Relaxed surfaces of Ba3ZrTi2O9 (P63/mmc)

Miller indices refer to the conventional cell with roughly a = 5.8 Å, c = 14.3 Å. A slab's termination, or an adsorbate's site, needn't be the most stable one. Unless it was free, the lattice is the bulk crystal's, which may come from another functional.

A (11-23) slab (30 Ba, 90 O, 20 Ti and 10 Zr atoms), relaxed in r2SCAN with the first 63 atoms held:
150
Lattice="10.0925 0 0 5.0462 16.7326 0 0 0 29.468" pbc="T T F"
Ti 8.41 6.453 12.154
Zr 10.092 12.167 12.238
Ti 6.728 1.148 12.321
Ba 3.364 1.791 12.715
O 12.522 16.054 12.721
O 8.378 2.009 12.849
O 9.235 4.846 12.845
O 4.189 10.39 12.824
O 4.189 4.816 12.893
Ba 5.046 7.603 12.859
O 9.906 7.603 12.859
O 9.235 10.361 12.873
O 8.378 13.197 12.869
Ba 13.457 13.416 13.003
O 7.476 15.885 12.996
Ti 6.728 14.058 13.396
Zr 10.092 3.04 13.48
Ti 8.41 8.754 13.563
O 7.663 6.927 13.963
Ba 11.775 9.396 13.957
O 0.857 1.234 14.115
O 5.904 1.263 14.067
O 1.715 4.07 14.111
O 6.761 9.615 14.091
O 10.95 12.422 14.135
O 5.904 12.451 14.087
O 5.233 15.209 14.101
Ba 10.092 15.209 14.101
Ba 6.728 4.289 14.245
O 2.616 6.758 14.239
Ti 3.364 4.931 14.638
Zr 5.046 10.645 14.722
Ti 6.728 16.359 14.805
Ba 8.41 0.269 15.199
O 7.476 14.532 15.205
O 3.332 0.488 15.333
O 4.189 3.324 15.329
O 4.86 6.082 15.343
Ba 10.092 6.082 15.343
O 9.235 8.869 15.309
O 9.235 3.294 15.377
O 4.189 8.839 15.357
O 13.424 11.676 15.353
Ba 8.41 11.894 15.487
O 12.522 14.363 15.481
Ti 11.775 12.537 15.881
Zr 5.046 1.518 15.964
Ti 3.364 7.232 16.048
O 2.616 5.405 16.447
Ba 6.728 7.874 16.441
O 6.761 2.548 16.595
O 11.807 8.093 16.575
O 5.904 10.9 16.619
O 10.95 10.929 16.571
Ba 5.046 13.687 16.585
O 10.279 13.687 16.585
O 10.95 16.444 16.599
O 5.904 16.474 16.551
Ba 1.682 2.767 16.729
O 7.663 5.236 16.723
Ti 8.41 3.409 17.123
Zr 10.092 9.123 17.206
Ti 11.775 14.837 17.29
O 2.348 1.663 8.02
O 8.506 15.861 8.159
Ba 8.44 0.06 8.353
Ti 7.039 16.662 8.405
O 5.603 15.288 8.507
O 10.043 2.06 9.089
O 11.271 15.699 9.134
Ba 4.964 1.45 9.17
O 6.028 3.99 9.27
O 11.811 7.104 9.4
O 12.699 9.715 9.433
Ba 6.641 7.242 9.551
Ti 1.615 2.287 9.792
Zr 4.938 13.813 9.849
Ti 3.159 7.926 9.93
O 2.081 0.49 10.229
O 3.208 3.306 10.282
O 4.317 6.365 10.254
O 4.38 11.966 10.266
Ba 8.329 3.574 10.398
O 9.005 6.318 10.443
O 4.909 9.129 10.417
Ba 10.253 9.08 10.435
Ba 8.658 14.555 10.412
O 13.56 14.86 10.409
O 7.546 0.81 10.527
O 9.035 11.907 10.543
Zr 4.969 4.492 10.846
Ti 3.434 10.413 10.928
Ti 11.687 15.594 10.863
O 6.034 13.997 11.449
O 10.258 16.719 11.513
O 0.866 2.713 11.557
O 2.621 8.319 11.629
Ba 6.778 10.902 11.568
O 10.958 14.016 11.612
O 5.8 2.681 11.712
O 6.685 5.569 11.659
Ba 11.707 5.736 11.721
O 7.641 8.336 11.713
O 11.884 11.114 11.679
Ba 10.017 0.022 11.825
Ba 8.406 15.636 17.613
O 9.29 1.829 17.743
Ba 5.026 4.486 17.716
O 9.253 7.287 17.811
O 8.291 10.165 17.751
O 12.491 13.006 17.768
O 7.584 13.084 17.847
O 13.393 15.69 17.818
O 4.228 1.783 17.883
O 9.921 4.563 17.864
Ba 3.296 10.382 17.879
O 4.069 7.342 17.968
Ti 8.523 5.709 18.536
Ti 6.675 10.797 18.518
Zr 0.094 0.105 18.612
O 7.645 3.764 18.936
O 11.109 9.492 18.913
O 6.683 6.486 19.019
Ba 9.974 11.997 19.036
O 5.304 12.266 19.015
O 1.8 1.212 19.065
Ba 6.815 1.188 19.058
O 2.688 4.16 19.1
O 10.901 15.018 19.051
Ba 11.531 6.691 19.176
O 5.668 9.39 19.214
O 5.907 14.954 19.163
Ti 6.857 13.314 19.45
Zr 5.161 7.476 19.569
Ti 3.538 1.887 19.805
O 7.52 11.535 19.962
O 9.045 0.331 20.18
O 4.94 3.192 20.207
O 9.039 5.655 20.25
Ba 13.461 14.35 20.207
Ba 10.327 3.227 20.274
O 4.442 0.42 20.444
O 8.401 14.047 20.392
Ti 3.208 4.433 20.809
O 4.507 6.054 20.829
Zr 9.945 15.205 20.791
Ba 6.769 4.687 21.127
O 2.668 2.665 21.27
O 1.8 5.281 21.365
O 11.406 14.533 21.766

A (10-11) slab (36 Ba, 108 O, 24 Ti and 12 Zr atoms), relaxed in r2SCAN:
180
Lattice="11.6538 0 0 2.9135 15.1344 0 0 0 30.0724" pbc="T T F"
Zr 11.661 6.732 8.022
O 5.8 12.434 8.366
O 11.672 12.501 8.386
Ba 2.931 12.676 8.459
Ba 8.729 12.683 8.454
O 10.216 7.586 8.816
O 13.082 7.602 8.84
O 11.668 5.028 8.855
Ba 8.456 4.924 9.135
O 4.219 7.529 9.1
O 7.424 7.528 9.083
Ba 5.815 9.864 9.142
Ba 3.165 4.882 9.163
O 8.776 10.101 9.248
O 1.266 2.454 9.291
O 10.407 2.474 9.305
O 5.819 4.984 9.256
O 2.88 10.11 9.261
O 4.535 2.425 9.356
O 7.088 2.427 9.354
Ba 11.656 10.104 9.351
Ti 5.795 1.01 9.701
Ti 11.698 1.015 9.678
O 4.268 14.745 9.718
O 7.387 14.711 9.691
O 10.083 14.751 9.662
O 13.222 14.791 9.674
Ti 3.036 8.271 10.137
Ti 8.61 8.286 10.109
Zr 5.833 13.376 10.094
Zr 11.655 13.513 10.079
Ti 11.64 3.589 10.193
Ti 5.828 3.575 10.285
O 4.312 12.008 10.774
O 7.336 11.995 10.758
O 10.146 12.061 10.77
O 13.168 12.073 10.778
Ti 2.847 10.794 11.159
Ti 8.81 10.788 11.161
O 2.808 6.691 11.326
O 8.843 6.686 11.296
O 4.219 9.196 11.317
O 7.433 9.194 11.304
O 5.81 1.449 11.434
Ba 2.914 1.642 11.43
O 11.67 1.558 11.389
Ba 8.744 1.674 11.391
O 1.414 4.183 11.38
O 10.263 4.205 11.379
Ba 5.82 6.891 11.423
O 10.081 9.315 11.373
O 13.22 9.32 11.381
O 4.375 4.139 11.496
O 7.281 4.146 11.482
Ba 11.656 7.08 11.724
O 11.655 14.1 12.233
O 5.829 14.06 12.253
Ba 2.915 14.124 12.355
Ba 8.741 14.1 12.354
Zr 2.873 5.015 12.679
Zr 8.775 5.059 12.654
Ba 5.825 10.923 12.953
Ba 11.656 10.99 13.047
O 2.933 11.106 13.063
O 8.718 11.109 13.057
Ba 5.804 3.104 13.76
Ba 11.676 3.089 13.75
O 4.381 5.902 13.835
O 7.282 5.916 13.817
O 7.452 0.821 13.939
O 10.049 0.802 13.935
O 2.867 3.335 13.896
O 8.795 3.336 13.852
O 1.407 5.902 13.87
O 10.228 5.925 13.853
Ba 2.921 8.394 13.862
Ba 8.731 8.404 13.863
O 1.612 0.781 13.964
O 4.197 0.8 13.97
O 5.833 8.316 13.971
O 11.649 8.372 14.048
Ti 5.823 14.429 14.077
Ti 11.659 14.412 14.104
O 4.405 13.182 14.591
O 7.251 13.192 14.595
O 10.23 13.169 14.555
O 13.079 13.163 14.554
Ti 5.827 6.638 14.899
Ti 8.746 1.808 15.028
Ti 11.648 6.596 15.045
Zr 2.945 11.765 15.034
Zr 8.709 11.773 15.039
Ti 2.914 1.766 15.173
O 4.403 10.346 15.478
O 7.249 10.357 15.482
O 10.228 10.375 15.519
O 13.078 10.369 15.518
O 8.745 0.032 16.025
Ti 5.831 9.109 15.995
Ti 11.649 9.127 15.969
O 2.908 0.088 16.101
O 4.544 7.604 16.103
O 7.128 7.623 16.108
O 10.345 7.602 16.137
O 12.943 7.583 16.134
Ba 0.01 0 16.209
Ba 5.82 0.01 16.21
O 4.359 2.502 16.238
O 7.333 2.502 16.202
O 10.166 2.479 16.219
O 5.873 5.069 16.177
O 11.599 5.068 16.221
O 1.458 2.488 16.256
Ba 2.936 5.3 16.312
Ba 8.718 5.315 16.322
O 2.936 12.429 17.015
O 8.721 12.433 17.009
Ba 11.651 12.549 17.025
Ba 5.829 12.615 17.119
Zr 11.619 3.345 17.419
Zr 5.867 3.389 17.393
Ba 2.913 9.439 17.718
Ba 8.739 9.415 17.718
O 11.653 9.438 17.839
O 5.825 9.479 17.819
Ba 8.738 1.324 18.348
Ba 2.92 1.513 18.65
O 1.459 4.258 18.59
O 4.365 4.265 18.576
Ba 5.827 6.762 18.642
O 2.931 6.955 18.638
O 5.932 1.713 18.746
O 7.327 4.222 18.692
O 10.131 4.199 18.693
Ba 11.651 6.73 18.681
O 8.725 6.846 18.683
O 10.087 14.218 18.692
O 13.227 14.224 18.699
O 11.551 1.718 18.776
O 4.221 14.344 18.769
O 7.435 14.342 18.756
Ti 8.807 12.744 18.914
Ti 2.844 12.75 18.912
O 4.317 11.543 19.314
O 7.342 11.53 19.298
O 10.139 11.466 19.294
O 13.162 11.478 19.303
Ti 2.912 4.829 19.788
Ti 5.705 0.133 19.935
Ti 8.754 4.815 19.879
Ti 0.131 0.118 19.964
Zr 11.653 10.025 19.993
Zr 5.82 10.162 19.979
Ti 2.945 7.394 20.371
Ti 8.696 7.389 20.394
O 10.086 8.748 20.398
O 4.267 8.827 20.382
O 7.386 8.793 20.354
O 13.225 8.787 20.41
O 1.653 5.977 20.718
O 4.206 5.979 20.716
Ba 11.651 13.435 20.722
O 2.921 3.42 20.817
O 7.474 5.95 20.781
O 9.987 5.931 20.767
O 2.877 13.438 20.824
O 8.774 13.428 20.811
Ba 5.575 3.522 20.909
Ba 11.938 3.48 20.938
Ba 5.839 13.675 20.93
O 1.316 0.876 20.99
O 4.521 0.875 20.972
O 7.312 0.802 21.232
O 8.726 3.376 21.217
O 10.179 0.818 21.257
Ba 2.925 10.856 21.618
Ba 8.723 10.863 21.614
O 11.636 11.037 21.687
O 5.854 11.105 21.707
Zr 8.733 1.672 22.051

A (10-10) slab (12 Ba, 36 O, 8 Ti and 4 Zr atoms), relaxed in RPBE:
60
Lattice="5.9175 0 0 0 14.4862 0 0 0 25.854" pbc="T T F"
O 1.225 3.622 8.042
O 4.693 3.622 8.042
Ti 0 2.342 8.826
Ti 0 4.901 8.826
Ba 0 8.638 8.782
O 2.959 8.668 8.782
Ba 0 13.091 8.782
O 2.959 13.061 8.782
O 1.395 1.157 9.407
O 4.523 1.157 9.407
O 1.395 6.086 9.407
O 4.523 6.086 9.407
O 0 10.865 9.82
Ba 2.959 3.622 10.005
Zr 2.959 7.309 10.158
Zr 2.959 14.42 10.158
O 0 3.622 10.317
Ba 2.959 10.865 10.362
O 1.416 8.364 11.282
O 4.501 8.364 11.282
O 1.416 13.365 11.282
O 4.501 13.365 11.282
Ba 0 1.33 12.144
O 2.959 1.345 12.057
Ba 0 5.913 12.144
O 2.959 5.898 12.057
Ti 0 9.425 12.171
Ti 0 12.305 12.171
O 1.292 10.865 12.535
O 4.625 10.865 12.535
O 1.666 3.622 13.319
O 4.251 3.622 13.319
Ti 2.959 2.181 13.683
Ti 2.959 5.062 13.683
Ba 2.959 8.573 13.71
Ba 2.959 13.156 13.71
O 0 8.588 13.797
O 0 13.141 13.797
O 1.543 1.121 14.572
O 4.375 1.121 14.572
O 1.543 6.122 14.572
O 4.375 6.122 14.572
Ba 0 3.622 15.492
O 2.959 10.865 15.537
Zr 0 0.066 15.696
Zr 0 7.177 15.696
Ba 0 10.865 15.849
O 2.959 3.622 16.034
O 1.564 8.401 16.447
O 4.354 8.401 16.447
O 1.564 13.329 16.447
O 4.354 13.329 16.447
Ti 2.959 9.585 17.028
Ti 2.959 12.144 17.028
O 0 1.425 17.072
Ba 2.959 1.395 17.072
O 0 5.818 17.072
Ba 2.959 5.848 17.072
O 1.734 10.865 17.812
O 4.183 10.865 17.812

A (10-10) slab with H added as an adsorbate (24 Ba, 1 H, 72 O, 16 Ti and 8 Zr atoms, net moment 1 μB), relaxed in RPBE with the first 60 atoms held:
121
Lattice="11.835 0 0 0 14.4862 0 0 0 25.854" pbc="T T F"
O 1.225 3.622 6.792
O 4.693 3.622 6.792
O 7.142 3.622 6.792
O 10.61 3.622 6.792
Ba 0 8.638 7.532
Ba 5.918 8.638 7.532
O 2.959 8.668 7.532
O 8.876 8.668 7.532
Ba 0 13.091 7.532
O 2.959 13.061 7.532
Ba 5.918 13.091 7.532
O 8.876 13.061 7.532
Ti 0 2.342 7.576
Ti 5.918 2.342 7.576
Ti 0 4.901 7.576
Ti 5.918 4.901 7.576
O 1.395 1.157 8.157
O 4.523 1.157 8.157
O 7.312 1.157 8.157
O 10.44 1.157 8.157
O 1.395 6.086 8.157
O 4.523 6.086 8.157
O 7.312 6.086 8.157
O 10.44 6.086 8.157
O 0 10.865 8.57
O 5.918 10.865 8.57
Ba 2.959 3.622 8.755
Ba 8.876 3.622 8.755
Zr 2.959 7.309 8.908
Zr 8.876 7.309 8.908
Zr 2.959 14.42 8.908
Zr 8.876 14.42 8.908
O 0 3.622 9.067
O 5.918 3.622 9.067
Ba 2.959 10.865 9.112
Ba 8.876 10.865 9.112
O 1.416 8.364 10.032
O 4.501 8.364 10.032
O 7.334 8.364 10.032
O 10.419 8.364 10.032
O 1.416 13.365 10.032
O 4.501 13.365 10.032
O 7.334 13.365 10.032
O 10.419 13.365 10.032
O 2.959 1.345 10.807
O 8.876 1.345 10.807
O 2.959 5.898 10.807
O 8.876 5.898 10.807
Ba 0 1.33 10.894
Ba 5.918 1.33 10.894
Ba 0 5.913 10.894
Ba 5.918 5.913 10.894
Ti 0 9.425 10.921
Ti 5.918 9.425 10.921
Ti 0 12.305 10.921
Ti 5.918 12.305 10.921
O 1.292 10.865 11.285
O 4.625 10.865 11.285
O 7.21 10.865 11.285
O 10.543 10.865 11.285
O 1.662 3.621 12.083
O 4.244 3.622 12.07
O 7.589 3.622 12.058
O 10.176 3.622 12.078
Ti 2.956 2.179 12.435
Ti 8.874 2.182 12.437
Ti 2.956 5.065 12.436
Ti 8.874 5.061 12.436
Ba 2.929 8.58 12.474
Ba 8.905 8.555 12.456
O 11.828 8.575 12.537
Ba 2.929 13.15 12.474
Ba 8.905 13.175 12.456
O 11.828 13.154 12.537
O 5.917 8.604 12.555
O 5.917 13.125 12.555
O 1.547 1.105 13.327
O 4.375 1.129 13.325
O 7.461 1.131 13.311
O 10.293 1.104 13.335
O 1.546 6.138 13.327
O 4.375 6.114 13.325
O 7.461 6.111 13.311
O 10.293 6.139 13.335
Ba 5.916 3.622 14.239
Ba 11.833 3.622 14.254
O 3.072 10.865 14.297
Ba 5.931 10.865 14.301
O 8.879 10.865 14.286
Zr 0.001 0.036 14.442
Zr 0 7.208 14.442
Zr 5.901 0.086 14.465
Zr 5.901 7.158 14.465
O 2.946 3.622 14.805
O 8.891 3.622 14.771
Ba 11.83 10.865 14.832
O 7.487 8.36 15.19
O 10.268 8.444 15.213
O 1.563 8.476 15.157
O 1.562 13.254 15.157
O 10.268 13.285 15.213
O 7.486 13.369 15.191
O 4.387 8.361 15.25
O 4.387 13.369 15.251
O 0.026 1.392 15.826
Ba 2.936 1.391 15.832
Ba 8.873 1.394 15.815
O 5.951 1.455 15.83
O 5.95 5.789 15.829
Ba 8.873 5.849 15.815
O 0.026 5.851 15.826
Ba 2.936 5.853 15.833
Ti 2.994 9.594 15.778
Ti 8.812 9.583 15.77
Ti 2.994 12.135 15.778
Ti 8.812 12.147 15.77
O 7.489 10.864 16.454
O 1.871 10.864 16.714
O 4.415 10.864 16.727
O 9.955 10.865 16.671
H 5.339 10.865 17.037

A (10-10) slab with CH3 added as an adsorbate (24 Ba, 1 C, 3 H, 72 O, 16 Ti and 8 Zr atoms, net moment 1 μB), relaxed in RPBE with the first 60 atoms held:
124
Lattice="11.835 0 0 0 14.4862 0 0 0 25.854" pbc="T T F"
O 1.225 3.622 6.792
O 4.693 3.622 6.792
O 7.142 3.622 6.792
O 10.61 3.622 6.792
Ba 0 8.638 7.532
Ba 5.918 8.638 7.532
O 2.959 8.668 7.532
O 8.876 8.668 7.532
Ba 0 13.091 7.532
O 2.959 13.061 7.532
Ba 5.918 13.091 7.532
O 8.876 13.061 7.532
Ti 0 2.342 7.576
Ti 5.918 2.342 7.576
Ti 0 4.901 7.576
Ti 5.918 4.901 7.576
O 1.395 1.157 8.157
O 4.523 1.157 8.157
O 7.312 1.157 8.157
O 10.44 1.157 8.157
O 1.395 6.086 8.157
O 4.523 6.086 8.157
O 7.312 6.086 8.157
O 10.44 6.086 8.157
O 0 10.865 8.57
O 5.918 10.865 8.57
Ba 2.959 3.622 8.755
Ba 8.876 3.622 8.755
Zr 2.959 7.309 8.908
Zr 8.876 7.309 8.908
Zr 2.959 14.42 8.908
Zr 8.876 14.42 8.908
O 0 3.622 9.067
O 5.918 3.622 9.067
Ba 2.959 10.865 9.112
Ba 8.876 10.865 9.112
O 1.416 8.364 10.032
O 4.501 8.364 10.032
O 7.334 8.364 10.032
O 10.419 8.364 10.032
O 1.416 13.365 10.032
O 4.501 13.365 10.032
O 7.334 13.365 10.032
O 10.419 13.365 10.032
O 2.959 1.345 10.807
O 8.876 1.345 10.807
O 2.959 5.898 10.807
O 8.876 5.898 10.807
Ba 0 1.33 10.894
Ba 5.918 1.33 10.894
Ba 0 5.913 10.894
Ba 5.918 5.913 10.894
Ti 0 9.425 10.921
Ti 5.918 9.425 10.921
Ti 0 12.305 10.921
Ti 5.918 12.305 10.921
O 1.292 10.865 11.285
O 4.625 10.865 11.285
O 7.21 10.865 11.285
O 10.543 10.865 11.285
O 1.667 3.622 12.074
O 4.252 3.622 12.063
O 7.584 3.622 12.059
O 10.171 3.621 12.07
Ti 2.961 2.182 12.435
Ti 8.872 2.183 12.434
Ti 2.961 5.062 12.435
Ti 8.872 5.06 12.434
Ba 2.948 8.578 12.462
Ba 8.887 8.56 12.453
O 11.823 8.58 12.539
O 11.823 13.149 12.539
Ba 2.948 13.151 12.461
Ba 8.887 13.17 12.453
O 5.913 8.602 12.556
O 5.913 13.128 12.556
O 1.547 1.114 13.319
O 4.377 1.124 13.33
O 7.463 1.125 13.315
O 10.294 1.117 13.329
O 1.547 6.13 13.319
O 4.377 6.119 13.331
O 7.464 6.119 13.316
O 10.295 6.126 13.328
Ba 5.919 3.622 14.238
Ba 11.832 3.621 14.241
O 3.079 10.865 14.291
O 8.888 10.865 14.279
Zr 0 0.056 14.433
Zr 11.834 7.187 14.433
Zr 5.907 0.07 14.466
Zr 5.907 7.173 14.467
Ba 5.96 10.864 14.467
Ba 0.005 10.864 14.676
O 2.963 3.622 14.774
O 8.886 3.621 14.766
O 1.546 8.461 15.134
O 1.548 13.267 15.134
O 7.487 8.396 15.187
O 10.275 8.409 15.206
O 7.49 13.335 15.183
O 10.276 13.32 15.206
O 4.374 8.36 15.271
O 4.376 13.366 15.269
O 0.039 1.409 15.822
Ba 2.939 1.395 15.819
O 5.962 1.441 15.829
Ba 8.87 1.395 15.81
O 0.038 5.833 15.822
O 5.964 5.801 15.829
Ba 8.869 5.847 15.811
Ba 2.937 5.85 15.819
Ti 2.953 9.585 15.753
Ti 8.867 9.584 15.771
Ti 2.955 12.143 15.753
Ti 8.867 12.145 15.769
O 7.622 10.867 16.527
O 10.077 10.865 16.587
O 1.826 10.864 16.675
O 4.405 10.861 16.704
C 4.746 10.858 18.084
H 5.356 9.972 18.328
H 5.348 11.748 18.334
H 3.838 10.851 18.715

A (10-10) slab (24 Ba, 72 O, 16 Ti and 8 Zr atoms), relaxed in RPBE with the first 60 atoms held:
120
Lattice="11.835 0 0 0 14.4862 0 0 0 25.854" pbc="T T F"
O 1.225 3.622 6.792
O 4.693 3.622 6.792
O 7.142 3.622 6.792
O 10.61 3.622 6.792
Ba 0 8.638 7.532
Ba 5.918 8.638 7.532
O 2.959 8.668 7.532
O 8.876 8.668 7.532
Ba 0 13.091 7.532
O 2.959 13.061 7.532
Ba 5.918 13.091 7.532
O 8.876 13.061 7.532
Ti 0 2.342 7.576
Ti 5.918 2.342 7.576
Ti 0 4.901 7.576
Ti 5.918 4.901 7.576
O 1.395 1.157 8.157
O 4.523 1.157 8.157
O 7.312 1.157 8.157
O 10.44 1.157 8.157
O 1.395 6.086 8.157
O 4.523 6.086 8.157
O 7.312 6.086 8.157
O 10.44 6.086 8.157
O 0 10.865 8.57
O 5.918 10.865 8.57
Ba 2.959 3.622 8.755
Ba 8.876 3.622 8.755
Zr 2.959 7.309 8.908
Zr 8.876 7.309 8.908
Zr 2.959 14.42 8.908
Zr 8.876 14.42 8.908
O 0 3.622 9.067
O 5.918 3.622 9.067
Ba 2.959 10.865 9.112
Ba 8.876 10.865 9.112
O 1.416 8.364 10.032
O 4.501 8.364 10.032
O 7.334 8.364 10.032
O 10.419 8.364 10.032
O 1.416 13.365 10.032
O 4.501 13.365 10.032
O 7.334 13.365 10.032
O 10.419 13.365 10.032
O 2.959 1.345 10.807
O 8.876 1.345 10.807
O 2.959 5.898 10.807
O 8.876 5.898 10.807
Ba 0 1.33 10.894
Ba 5.918 1.33 10.894
Ba 0 5.913 10.894
Ba 5.918 5.913 10.894
Ti 0 9.425 10.921
Ti 5.918 9.425 10.921
Ti 0 12.305 10.921
Ti 5.918 12.305 10.921
O 1.292 10.865 11.285
O 4.625 10.865 11.285
O 7.21 10.865 11.285
O 10.543 10.865 11.285
O 1.668 3.622 12.071
O 4.25 3.621 12.069
O 7.583 3.621 12.058
O 10.172 3.621 12.056
Ti 2.959 2.18 12.433
Ti 8.876 2.186 12.433
Ti 2.959 5.063 12.433
Ti 8.876 5.058 12.433
O 0.002 8.589 12.548
Ba 2.956 8.574 12.458
O 5.917 8.589 12.548
Ba 8.875 8.569 12.457
O 0.002 13.14 12.548
O 5.917 13.14 12.548
Ba 2.956 13.155 12.458
Ba 8.875 13.16 12.457
O 1.547 1.12 13.323
O 4.378 1.124 13.324
O 7.464 1.117 13.316
O 10.298 1.121 13.321
O 1.547 6.123 13.323
O 4.378 6.119 13.324
O 7.465 6.126 13.316
O 10.298 6.122 13.32
Ba 5.909 3.622 14.237
Ba 11.832 3.622 14.237
O 2.958 10.865 14.289
O 8.88 10.864 14.287
Zr 5.915 0.065 14.444
Zr 11.832 0.066 14.444
Zr 5.915 7.178 14.445
Zr 11.832 7.177 14.445
Ba -0.001 10.865 14.604
Ba 5.916 10.865 14.596
O 8.879 3.622 14.738
O 2.959 3.621 14.795
O 1.563 8.405 15.194
O 4.354 8.394 15.207
O 7.482 8.403 15.193
O 10.27 8.396 15.199
O 1.563 13.324 15.193
O 4.354 13.335 15.206
O 7.482 13.327 15.192
O 10.27 13.332 15.2
O 0.011 1.426 15.822
Ba 2.948 1.394 15.824
O 5.943 1.43 15.817
Ba 8.864 1.397 15.807
O 0.011 5.817 15.822
Ba 2.947 5.849 15.824
O 5.943 5.813 15.817
Ba 8.864 5.847 15.807
Ti 2.958 9.585 15.779
Ti 8.875 9.585 15.777
Ti 2.958 12.144 15.779
Ti 8.875 12.144 15.777
O 1.737 10.865 16.569
O 4.185 10.865 16.558
O 7.65 10.864 16.56
O 10.099 10.864 16.563
